Relaxed surfaces of MoAsAgS (P63mc)

Miller indices refer to the conventional cell with roughly a = 3.3 Å, c = 16.0 Å. A slab's termination, or an adsorbate's site, needn't be the most stable one. Unless it was free, the lattice is the bulk crystal's, which may come from another functional.

A (0001) slab (2 Ag, 2 As, 2 Mo and 2 S atoms), relaxed in r2SCAN+rVV10 with the first 3 atoms held:
8
Lattice="3.2694 0 0 -1.6347 2.8314 0 0 0 28.2352" pbc="T T F"
Ag 0 0 12.91
S 0 0 15.325
Mo 1.635 0.944 16.805
S 0 0 7.267
Mo 0 1.888 8.758
As 0 0 10.433
As 0 0 18.463
Ag 0 0 21.009

A (10-10) slab (8 Ag, 8 As, 8 Mo and 8 S atoms), relaxed in r2SCAN+rVV10:
32
Lattice="3.2694 0 0 0 16.0696 0 0 0 24.9616" pbc="T T F"
Mo 0 8.12 7.705
S 1.635 6.43 7.973
As 1.635 9.963 8.131
S 1.635 14.72 8.075
As 1.635 1.619 8.353
Ag 1.635 12.389 8.646
Ag 1.635 4.083 8.697
Mo 0 16.033 9.275
Mo 1.635 7.988 9.95
S 0 6.511 10.999
As 0 9.618 11.002
As 0 1.632 11.146
Ag 0 12.101 11.146
S 0 14.517 11.114
Ag 0 4.108 11.183
Mo 1.635 16.009 12.063
Mo 0 7.975 12.899
Ag 1.635 4.066 13.816
S 1.635 6.482 13.847
As 1.635 9.667 13.815
Ag 1.635 12.143 13.779
As 1.635 1.583 13.96
S 1.635 14.546 13.963
Mo 0 16.022 15.012
Mo 1.635 7.998 15.687
Ag 0 4.355 16.316
Ag 0 12.118 16.265
As 0 9.654 16.608
As 0 1.928 16.831
S 0 6.685 16.886
S 0 14.465 16.989
Mo 1.635 0.085 17.257

A (10-16) slab (24 Ag, 24 As, 24 Mo and 24 S atoms), relaxed in r2SCAN+rVV10 with the first 32 atoms held:
96
Lattice="6.5387 0 0 0 23.3844 0 0 0 24.957" pbc="T T F"
Mo 1.635 18.585 11.181
Mo 4.904 18.585 11.181
S 0 4.504 11.403
S 3.269 4.504 11.403
S 1.635 16.196 11.403
S 4.904 16.196 11.403
Ag 1.635 0.788 11.595
Ag 4.904 0.788 11.595
Ag 0 12.48 11.595
Ag 3.269 12.48 11.595
As 1.635 8.721 11.741
As 4.904 8.721 11.741
As 0 20.413 11.741
As 3.269 20.413 11.741
Mo 1.635 6.207 11.83
Mo 4.904 6.207 11.83
Mo 0 16.528 13.127
Mo 3.269 16.528 13.127
S 1.635 2.447 13.349
S 4.904 2.447 13.349
S 0 14.139 13.349
S 3.269 14.139 13.349
Ag 1.635 10.423 13.541
Ag 4.904 10.423 13.541
Ag 0 22.115 13.541
Ag 3.269 22.115 13.541
As 0 6.664 13.687
As 3.269 6.664 13.687
As 1.635 18.356 13.687
As 4.904 18.356 13.687
Mo 0 4.15 13.776
Mo 3.269 4.15 13.776
As 3.258 0.339 5.773
As 2.924 11.665 6.436
As 5.316 12.205 6.579
S 1.619 20.206 7.39
S 4.909 20.214 7.387
Mo 1.955 22.489 7.435
Mo 4.568 22.497 7.436
S 3.323 8.445 7.452
S 0.021 8.569 7.451
Mo 1.746 10.166 7.941
Mo 4.876 10.217 7.918
Ag 3.217 1.764 8.04
As 6.533 0.528 8.125
Ag 1.898 4.107 8.586
Ag 1.847 12.968 8.564
Ag 4.58 4.056 8.673
Ag 4.879 12.942 9.055
Mo 3.266 20.56 9.188
Mo 6.534 20.683 9.171
S 1.61 6.506 9.438
S 4.92 6.495 9.44
S 3.268 18.179 9.449
S 6.537 18.279 9.437
As 0.066 10.795 9.72
Ag 0.019 2.465 9.84
As 3.31 10.71 9.828
Ag 0.181 14.784 9.786
Mo 3.276 8.188 9.884
Mo 6.526 8.233 9.877
Ag 3.238 14.89 9.877
As 1.738 22.473 9.861
As 4.788 22.476 9.862
S 0.002 0.475 15.025
S 3.267 0.475 15.025
S 1.635 12.103 15.075
Mo 1.637 14.472 15.12
Mo 4.903 14.468 15.098
S 4.905 12.06 15.21
Ag 0.036 8.679 15.345
Ag 1.639 20.234 15.35
Ag 3.23 8.632 15.38
Ag 4.903 20.466 15.381
Mo 4.905 2.026 15.714
As 1.637 4.534 15.696
As 4.901 4.556 15.694
As 3.274 16.314 15.685
As 6.535 16.31 15.685
Mo 1.634 2.016 15.767
Ag 4.961 6.868 16.742
Ag 1.571 6.835 16.781
Mo 0.125 12.134 16.802
Mo 3.144 12.135 16.8
Ag 3.437 18.59 16.859
Ag 6.376 18.59 16.855
Mo 3.618 23.065 17.113
Mo 6.191 23.067 17.113
S 1.635 21.597 17.334
S 0.066 9.989 17.479
S 3.207 9.99 17.472
As 4.905 13.894 17.639
As 3.332 2.024 17.815
As 6.479 2.028 17.813
As 1.635 13.956 17.771
S 4.905 21.219 17.932

A (10-16) slab (24 Ag, 24 As, 24 Mo and 24 S atoms), relaxed in r2SCAN+rVV10 with the first 32 atoms held:
96
Lattice="6.5387 0 0 0 23.3844 0 0 0 24.957" pbc="T T F"
Mo 1.635 18.585 11.181
Mo 4.904 18.585 11.181
S 0 4.504 11.403
S 3.269 4.504 11.403
S 1.635 16.196 11.403
S 4.904 16.196 11.403
Ag 1.635 0.788 11.595
Ag 4.904 0.788 11.595
Ag 0 12.48 11.595
Ag 3.269 12.48 11.595
As 1.635 8.721 11.741
As 4.904 8.721 11.741
As 0 20.413 11.741
As 3.269 20.413 11.741
Mo 1.635 6.207 11.83
Mo 4.904 6.207 11.83
Mo 0 16.528 13.127
Mo 3.269 16.528 13.127
S 1.635 2.447 13.349
S 4.904 2.447 13.349
S 0 14.139 13.349
S 3.269 14.139 13.349
Ag 1.635 10.423 13.541
Ag 4.904 10.423 13.541
Ag 0 22.115 13.541
Ag 3.269 22.115 13.541
As 0 6.664 13.687
As 3.269 6.664 13.687
As 1.635 18.356 13.687
As 4.904 18.356 13.687
Mo 0 4.15 13.776
Mo 3.269 4.15 13.776
As 3.262 0.411 5.823
As 2.903 11.703 6.466
As 5.303 12.209 6.572
S 3.324 8.454 7.446
S 1.626 20.229 7.391
S 4.905 20.236 7.39
Mo 1.949 22.516 7.449
S 0.019 8.576 7.452
Mo 4.578 22.523 7.452
Mo 1.745 10.169 7.945
Mo 4.873 10.225 7.916
As 6.535 0.607 8.022
Ag 3.232 1.751 8.136
Ag 1.905 4.105 8.597
Ag 1.767 12.963 8.612
Ag 4.593 4.065 8.669
Ag 4.885 12.941 9.056
Mo 3.267 20.564 9.201
Mo 6.536 20.674 9.18
S 1.612 6.508 9.438
S 4.918 6.5 9.441
S 3.269 18.179 9.447
S 6.538 18.274 9.435
As 0.062 10.792 9.722
Ag 0.018 2.46 9.82
As 3.311 10.716 9.827
Ag 0.133 14.816 9.815
Mo 3.274 8.191 9.883
Mo 6.527 8.235 9.877
Ag 3.225 14.886 9.864
As 1.726 22.476 9.862
As 4.805 22.477 9.864
S 3.27 0.475 15.024
S 6.537 0.475 15.025
S 1.636 12.101 15.08
Mo 1.636 14.472 15.12
Mo 4.904 14.468 15.1
S 4.905 12.063 15.206
Ag 0.033 8.679 15.348
Ag 3.238 8.63 15.382
Ag 1.638 20.232 15.352
Ag 4.903 20.462 15.383
Mo 4.904 2.028 15.717
As 1.637 4.529 15.696
As 4.901 4.555 15.694
As 3.274 16.316 15.683
As 6.535 16.314 15.683
Mo 1.634 2.011 15.768
Ag 4.97 6.863 16.748
Ag 1.568 6.83 16.776
Mo 0.117 12.142 16.801
Mo 3.153 12.144 16.802
Ag 3.436 18.591 16.86
Ag 6.375 18.591 16.858
Mo 3.615 23.074 17.115
Mo 6.193 23.077 17.116
S 1.634 21.61 17.327
S 0.068 10.001 17.483
S 3.203 9.997 17.471
As 4.905 13.906 17.647
As 3.324 2.031 17.817
As 6.485 2.036 17.816
As 1.634 13.964 17.768
S 4.905 21.224 17.925

A (10-13) slab (20 Ag, 20 As, 20 Mo and 20 S atoms), relaxed in r2SCAN+rVV10 with the first 24 atoms held:
80
Lattice="6.5387 0 0 1.6347 18.1764 0 0 0 27.002" pbc="T T F"
S 1.635 11.575 12.079
S 4.904 11.575 12.079
Ag 3.269 17.867 12.202
Ag 6.539 17.867 12.202
As 3.269 5.927 12.296
As 6.539 5.927 12.296
Mo 3.269 3.575 13.188
Mo 6.539 3.575 13.188
S 1.635 1.825 13.331
S 4.904 1.825 13.331
Ag 3.269 8.117 13.454
Ag 6.539 8.117 13.454
As 1.635 14.354 13.548
As 4.904 14.354 13.548
Mo 3.269 12.442 13.605
Mo 6.539 12.442 13.605
S 3.269 10.252 14.582
S 6.539 10.252 14.582
Ag 1.635 16.544 14.706
Ag 4.904 16.544 14.706
As 1.635 4.604 14.8
As 4.904 4.604 14.8
Mo 1.635 2.252 15.691
Mo 4.904 2.252 15.691
As 4.515 7.938 6.758
As 6.901 8.547 6.999
S 4.911 4.626 8.249
S 1.642 4.718 8.208
Mo 3.36 6.44 8.327
Mo 6.504 6.455 8.273
As 1.639 16.875 8.547
Ag 3.127 9.403 8.631
As 4.906 16.871 8.55
Ag 6.811 10.42 8.746
Mo 3.27 15.099 8.824
Mo 6.545 15.107 8.818
S 3.271 12.82 9.469
S 6.547 12.822 9.478
Ag 3.265 0.894 9.787
Ag 6.537 0.895 9.785
As 1.638 7.306 9.919
As 4.971 7.296 10.008
Mo 1.625 4.905 10.668
Mo 4.907 4.895 10.684
S 3.26 3.141 10.796
S 6.54 3.137 10.798
Ag 4.978 9.428 11.141
Mo 1.642 13.729 11.06
Mo 4.905 13.726 11.058
As 3.274 15.676 11.122
As 6.542 15.673 11.121
Ag 1.608 9.393 11.176
Ag 4.903 6.8 15.732
Ag 1.634 6.811 15.804
S 3.279 0.482 15.86
S 6.528 0.482 15.859
As 3.272 12.994 16.05
Mo 1.626 11.093 16.133
Mo 4.915 11.084 16.147
As 6.537 13.044 16.067
S 4.905 8.821 16.854
S 1.635 8.85 16.979
Ag 1.731 14.789 17.148
Ag 4.811 14.783 17.151
As 3.274 3.413 17.352
As 6.534 3.412 17.352
Mo 3.57 1.115 18.067
Mo 6.24 1.114 18.067
Ag 3.275 16.848 18.134
Ag 3.36 5.814 18.235
Ag 6.448 5.814 18.233
Ag 6.537 16.574 18.178
Mo 3.388 9.512 18.444
Mo 6.42 9.507 18.445
As 1.636 11.432 18.708
As 4.912 11.529 18.804
S 1.636 0.753 19.473
S 4.905 0.279 19.79
S 3.354 7.737 19.784
S 6.453 7.733 19.787

A (0001) slab (8 Ag, 8 As, 8 Mo and 8 S atoms), relaxed in r2SCAN+rVV10 with the first 12 atoms held:
32
Lattice="3.2694 0 0 0 11.3254 0 0 0 28.2352" pbc="T T F"
Ag 0 0 12.91
Ag 1.635 2.831 12.91
Ag 0 5.663 12.91
Ag 1.635 8.494 12.91
S 0 0 15.325
S 1.635 2.831 15.325
S 0 5.663 15.325
S 1.635 8.494 15.325
Mo 1.635 0.944 16.805
Mo 0 3.775 16.805
Mo 1.635 6.607 16.805
Mo 0 9.438 16.805
S 1.635 2.833 7.223
S 1.635 8.496 7.223
S 0 0.024 7.285
S 0 5.688 7.286
Mo 1.635 4.669 8.743
Mo 1.635 10.331 8.743
Mo 0 1.946 8.759
Mo 0 7.61 8.76
As 0 0.006 10.404
As 0 5.669 10.404
As 1.635 2.838 10.457
As 1.635 8.501 10.458
As 1.635 2.806 18.429
As 0 5.708 18.52
As 1.635 8.522 18.514
As 0 11.309 18.508
Ag 0 3.778 20.35
Ag 1.635 1.412 20.687
Ag 1.635 9.903 20.716
Ag 0 0.022 22.436
